Relaxed structures from a DFT study of TiHF3 adsorbed on Al-terminated γ-TiAl(110)

They can include metastable forms and reference structures, such as a clean host or a free molecule. Learned potentials proposed many of the starting structures, and made any amorphous part.

A slab (Al48F3HTi37), relaxed in rev-vdW-DF2 with the first 48 atoms held:
89
Lattice="12.1905 0 0 -4.0635 11.2331 0 0 0 22.5" pbc="T T F"
Al 0 1.404 6
Al 4.064 1.404 6
Al 8.127 1.404 6
Al 0 4.212 6
Al 4.064 4.212 6
Al 8.127 4.212 6
Al 0 7.021 6
Al 4.064 7.021 6
Al 8.127 7.021 6
Al 0 9.829 6
Al 4.064 9.829 6
Al 8.127 9.829 6
Ti 2.032 0 7.404
Ti 6.095 0 7.404
Ti 10.159 0 7.404
Ti 2.032 2.808 7.404
Ti 6.095 2.808 7.404
Ti 10.159 2.808 7.404
Ti -2.032 5.617 7.404
Ti 2.032 5.617 7.404
Ti 6.095 5.617 7.404
Ti -2.032 8.425 7.404
Ti 2.032 8.425 7.404
Ti 6.095 8.425 7.404
Al 0 1.404 8.808
Al 4.064 1.404 8.808
Al 8.127 1.404 8.808
Al 0 4.212 8.808
Al 4.064 4.212 8.808
Al 8.127 4.212 8.808
Al 0 7.021 8.808
Al 4.064 7.021 8.808
Al 8.127 7.021 8.808
Al 0 9.829 8.808
Al 4.064 9.829 8.808
Al 8.127 9.829 8.808
Ti 2.032 0 10.212
Ti 6.095 0 10.212
Ti 10.159 0 10.212
Ti 2.032 2.808 10.212
Ti 6.095 2.808 10.212
Ti 10.159 2.808 10.212
Ti -2.032 5.617 10.212
Ti 2.032 5.617 10.212
Ti 6.095 5.617 10.212
Ti -2.032 8.425 10.212
Ti 2.032 8.425 10.212
Ti 6.095 8.425 10.212
Al 0.002 1.401 11.649
Al 4.066 1.407 11.635
Al 8.126 1.41 11.637
Al 0.001 4.216 11.648
Al 4.064 4.21 11.633
Al 8.123 4.207 11.64
Al -0.002 7.006 11.64
Al 4.066 7.022 11.623
Al 8.128 7.025 11.628
Al 0 9.824 11.626
Al 4.062 9.833 11.625
Al 8.13 9.845 11.64
Ti 6.093 0.008 13.024
Ti 6.093 5.616 13.015
Ti -2.034 8.424 13.036
Ti 2.028 8.415 13.023
Ti 6.103 8.439 13.024
Ti 2.086 0.013 13.078
Ti 10.114 0.022 13.078
Ti 2.03 2.808 13.066
Ti 6.08 2.808 13.102
Ti 10.176 2.809 13.07
Ti 2.076 5.601 13.076
Ti 10.114 5.601 13.075
Al -0.001 7.002 14.348
Al 4.078 7.046 14.336
Al 0.013 9.794 14.347
Al 4.051 9.811 14.342
Al 8.128 9.849 14.35
Al 0.007 1.4 14.384
Al 0.004 4.218 14.384
Al 8.116 7.04 14.354
Al 4.024 1.364 14.515
Al 8.162 1.371 14.496
Al 8.13 4.242 14.486
Al 4.04 4.261 14.491
Ti 6.109 2.814 15.753
H 7.47 4.037 16.09
F 4.644 1.497 16.249
F 4.704 4.141 16.236
F 7.535 1.517 16.252

A slab (Al48F3HTi37), relaxed in rev-vdW-DF2 with the first 48 atoms held:
89
Lattice="12.1905 0 0 -4.0635 11.2331 0 0 0 22.5" pbc="T T F"
Al 0 1.404 6
Al 4.064 1.404 6
Al 8.127 1.404 6
Al 0 4.212 6
Al 4.064 4.212 6
Al 8.127 4.212 6
Al 0 7.021 6
Al 4.064 7.021 6
Al 8.127 7.021 6
Al 0 9.829 6
Al 4.064 9.829 6
Al 8.127 9.829 6
Ti 2.032 0 7.404
Ti 6.095 0 7.404
Ti 10.159 0 7.404
Ti 2.032 2.808 7.404
Ti 6.095 2.808 7.404
Ti 10.159 2.808 7.404
Ti -2.032 5.617 7.404
Ti 2.032 5.617 7.404
Ti 6.095 5.617 7.404
Ti -2.032 8.425 7.404
Ti 2.032 8.425 7.404
Ti 6.095 8.425 7.404
Al 0 1.404 8.808
Al 4.064 1.404 8.808
Al 8.127 1.404 8.808
Al 0 4.212 8.808
Al 4.064 4.212 8.808
Al 8.127 4.212 8.808
Al 0 7.021 8.808
Al 4.064 7.021 8.808
Al 8.127 7.021 8.808
Al 0 9.829 8.808
Al 4.064 9.829 8.808
Al 8.127 9.829 8.808
Ti 2.032 0 10.212
Ti 6.095 0 10.212
Ti 10.159 0 10.212
Ti 2.032 2.808 10.212
Ti 6.095 2.808 10.212
Ti 10.159 2.808 10.212
Ti -2.032 5.617 10.212
Ti 2.032 5.617 10.212
Ti 6.095 5.617 10.212
Ti -2.032 8.425 10.212
Ti 2.032 8.425 10.212
Ti 6.095 8.425 10.212
Al 4.051 1.402 11.647
Al 8.137 1.413 11.612
Al 0.003 4.201 11.631
Al 4.048 4.208 11.647
Al 8.133 4.226 11.617
Al -0.001 7.026 11.636
Al 4.049 6.994 11.628
Al 8.132 7.036 11.621
Al 4.062 9.825 11.614
Al 0.009 9.851 11.642
Al 0.008 1.379 11.654
Al 8.125 9.835 11.664
Ti 6.155 0.032 13.008
Ti 6.138 2.84 13.027
Ti 10.137 2.811 13.014
Ti -2.018 5.634 13.001
Ti 6.111 5.629 13.047
Ti 2.063 8.398 13.012
Ti 6.019 8.403 13.038
Ti 2.011 2.774 13.067
Ti 1.962 5.609 13.093
Ti -1.982 8.472 13.091
Ti 6.059 11.215 13.056
Ti -2.035 11.165 13.315
Al 4.139 1.463 14.334
Al 8.129 7.028 14.298
Al -0.081 1.414 14.367
Al 8.132 1.42 14.357
Al -0.039 4.191 14.361
Al 4.061 4.216 14.351
Al 8.158 4.245 14.357
Al 4.032 6.991 14.368
Al 4.037 9.82 14.377
Al 0.295 9.918 14.436
Al -0.039 7.019 14.525
Al 7.936 9.797 14.498
H -2.06 10.815 15.125
Ti -1.9 8.989 15.674
F -0.774 7.345 16.208
F -0.133 9.794 16.211
F 8.464 9.424 16.288
